Relaxed structures: I41/amd Sn(100) on Pm-3m SrTiO3(100)

5 cells of Sn(100) on 6 of SrTiO3(100), with [01-2] along [012]; the film is strained by +1.6% and −3.3% in the plane and +1.4% along its normal. The learned potential PET-MAD placed the film on the substrate, for up to three pairs of terminations. DFT then relaxed up to 6 Å on each side of the interface, with the rest of the substrate held and the rest of the film rigid, and the same atoms of each slab alone.

The strained slab of I41/amd Sn(100) alone (Sn40), relaxed in r2SCAN+rVV10:
40
Lattice="3.902 7.804 0 -7.804 7.804 0 0 0 22.4" pbc="T T F"
Sn -1.501 1.983 6.698
Sn 0.833 4.571 6.697
Sn -2.282 5.105 6.699
Sn -5.411 6.132 6.697
Sn 3.181 6.666 6.698
Sn 0.052 7.693 6.698
Sn -3.063 8.226 6.698
Sn -6.191 9.253 6.697
Sn -0.728 10.814 6.697
Sn -3.843 11.348 6.698
Sn -1.493 2.134 9.671
Sn 0.825 4.422 9.67
Sn -2.273 5.256 9.671
Sn -5.418 5.983 9.671
Sn 3.19 6.817 9.671
Sn 0.045 7.543 9.671
Sn -3.054 8.377 9.671
Sn -6.198 9.104 9.67
Sn -0.736 10.665 9.67
Sn -3.834 11.499 9.671
Sn -1.533 2.311 12.682
Sn 0.865 4.245 12.683
Sn -2.313 5.432 12.682
Sn -5.379 5.806 12.683
Sn 3.149 6.993 12.682
Sn 0.084 7.367 12.683
Sn -3.094 8.554 12.682
Sn -6.159 8.928 12.683
Sn -0.696 10.488 12.683
Sn -3.874 11.675 12.682
Sn -1.482 1.96 15.644
Sn 0.823 4.605 15.644
Sn -2.263 5.082 15.644
Sn -5.42 6.166 15.644
Sn 3.2 6.643 15.644
Sn 0.042 7.727 15.644
Sn -3.043 8.203 15.644
Sn -6.201 9.288 15.644
Sn -0.738 10.848 15.644
Sn -3.824 11.325 15.644

The interface (O90Sn40Sr30Ti30), relaxed in r2SCAN+rVV10:
190
Lattice="3.902 7.804 0 -7.804 7.804 0 0 0 43.2" pbc="T T F"
O -1.954 5.85 7.013
O 1.948 5.85 7.013
O -5.856 9.752 7.013
O -1.954 9.752 7.013
O 1.948 9.752 7.013
O -1.954 13.654 7.013
Sr -3.898 3.904 7.221
Sr 0.004 3.904 7.221
Sr -7.8 7.806 7.221
Sr -3.898 7.806 7.221
Sr 0.004 7.806 7.221
Sr -3.898 11.708 7.221
Ti -1.95 1.952 8.913
Ti -5.852 5.854 8.913
Ti -1.95 5.854 8.913
Ti 1.952 5.854 8.913
Ti -5.852 9.756 8.913
Ti -1.95 9.756 8.913
O -0.001 1.949 8.959
O -1.952 3.9 8.958
O 1.95 3.9 8.958
O -3.903 5.851 8.959
O -0.001 5.851 8.959
O -5.854 7.802 8.958
O -1.952 7.802 8.958
O 1.95 7.802 8.958
O -3.903 9.753 8.959
O -0.001 9.753 8.959
O -1.952 11.704 8.958
O -3.903 13.655 8.959
O -1.952 5.851 10.924
O 1.95 5.851 10.924
O -5.854 9.753 10.924
O -1.952 9.753 10.924
O 1.95 9.753 10.924
O -1.952 13.655 10.924
Sr -3.9 3.903 10.967
Sr 0.002 3.903 10.967
Sr -7.802 7.805 10.967
Sr -3.9 7.805 10.967
Sr 0.002 7.805 10.967
Sr -3.9 11.707 10.967
Ti -1.951 1.951 12.86
O 0 1.951 12.86
O -1.951 3.902 12.86
O 1.951 3.902 12.86
Ti -5.853 5.853 12.86
O -3.902 5.853 12.86
Ti -1.951 5.853 12.86
O 0 5.853 12.86
Ti 1.951 5.853 12.86
O -5.853 7.804 12.86
O -1.951 7.804 12.86
O 1.951 7.804 12.86
Ti -5.853 9.755 12.86
O -3.902 9.755 12.86
Ti -1.951 9.755 12.86
O 0 9.755 12.86
O -1.951 11.706 12.86
O -3.902 13.657 12.86
Sr 0 0 14.81
O -1.951 1.951 14.81
Sr -3.902 3.902 14.81
Sr 0 3.902 14.81
O -5.853 5.853 14.81
O -1.951 5.853 14.81
O 1.951 5.853 14.81
Sr -3.902 7.804 14.81
Sr 0 7.804 14.81
O -5.853 9.755 14.81
O -1.951 9.755 14.81
Sr -3.902 11.706 14.81
Ti -1.951 1.951 16.761
O 0 1.951 16.761
O -1.951 3.902 16.761
O 1.951 3.902 16.761
Ti -5.853 5.853 16.761
O -3.902 5.853 16.761
Ti -1.951 5.853 16.761
O 0 5.853 16.761
Ti 1.951 5.853 16.761
O -5.853 7.804 16.761
O -1.951 7.804 16.761
O 1.951 7.804 16.761
Ti -5.853 9.755 16.761
O -3.902 9.755 16.761
Ti -1.951 9.755 16.761
O 0 9.755 16.761
O -1.951 11.706 16.761
O -3.902 13.657 16.761
Sr 0 0 18.712
O -1.951 1.951 18.712
Sr -3.902 3.902 18.712
Sr 0 3.902 18.712
O -5.853 5.853 18.712
O -1.951 5.853 18.712
O 1.951 5.853 18.712
Sr -3.902 7.804 18.712
Sr 0 7.804 18.712
O -5.853 9.755 18.712
O -1.951 9.755 18.712
Sr -3.902 11.706 18.712
O -1.942 3.901 20.612
Ti -1.955 5.845 20.627
Ti 1.958 5.849 20.628
O 0.003 9.749 20.619
Ti -5.859 9.754 20.627
Ti -1.948 9.757 20.626
Ti 1.936 9.765 20.621
O -3.901 13.659 20.601
Ti -1.968 13.657 20.62
O -0.008 1.944 20.708
O 1.944 3.903 20.662
O -3.911 5.845 20.707
O 0.012 5.863 20.711
O -5.846 7.804 20.66
O -1.956 7.79 20.697
O 1.953 7.816 20.718
O -3.89 9.759 20.689
O -1.947 11.706 20.679
O -1.955 5.724 22.624
O 2.111 5.831 22.631
Sr -3.923 7.803 22.642
Sr 0 7.812 22.648
O -5.833 9.757 22.606
O -1.828 9.76 22.624
O -2.09 13.68 22.639
Sr -3.898 15.595 22.648
O -2.071 2.099 22.668
Sr -0.01 3.886 22.657
Sr -3.914 11.69 22.655
Sr -0.026 11.711 22.652
O 0.006 1.96 24.436
O -3.91 5.854 24.439
Ti -1.975 5.903 24.445
O 0.031 5.892 24.413
O -1.951 7.795 24.444
O 1.98 7.832 24.427
Ti -5.875 9.707 24.442
O 1.948 3.916 24.51
Ti 1.885 5.796 24.459
O -5.835 7.821 24.516
Ti 1.989 9.672 24.49
O -3.881 9.765 24.454
Ti -2.011 9.773 24.458
O -1.938 11.707 24.46
Ti -1.922 13.626 24.474
O 0.014 9.751 24.825
O -1.877 3.96 24.853
O -3.879 13.647 24.875
Sn -1.609 3.998 27.077
Sn -0.058 9.674 27.115
Sn -3.907 13.447 27.117
Sn -0.726 0.899 27.431
Sn 1.494 3.503 27.37
Sn -4.691 4.974 27.435
Sn 0.729 6.63 27.418
Sn -2.379 7.193 27.437
Sn -5.466 8.083 27.443
Sn -3.201 10.326 27.425
Sn -0.817 1.062 30.389
Sn 1.523 3.384 30.369
Sn -1.608 4.147 30.385
Sn -4.732 4.923 30.396
Sn 0.756 6.476 30.379
Sn -2.336 7.259 30.398
Sn -5.512 8.054 30.421
Sn -0.034 9.633 30.387
Sn -3.142 10.403 30.391
Sn -3.916 13.526 30.411
Sn -0.785 0.83 33.427
Sn 1.5 3.578 33.426
Sn -1.565 3.951 33.427
Sn -4.743 5.138 33.426
Sn 0.72 6.699 33.426
Sn -2.346 7.073 33.427
Sn -5.524 8.26 33.426
Sn -0.061 9.821 33.426
Sn -3.126 10.194 33.427
Sn -3.907 13.316 33.427
Sn -0.827 1.19 36.388
Sn 1.551 3.227 36.388
Sn -1.607 4.311 36.388
Sn -4.693 4.788 36.388
Sn 0.77 6.349 36.388
Sn -2.387 7.433 36.388
Sn -5.473 7.909 36.388
Sn -0.01 9.47 36.388
Sn -3.168 10.555 36.388
Sn -3.948 13.676 36.388
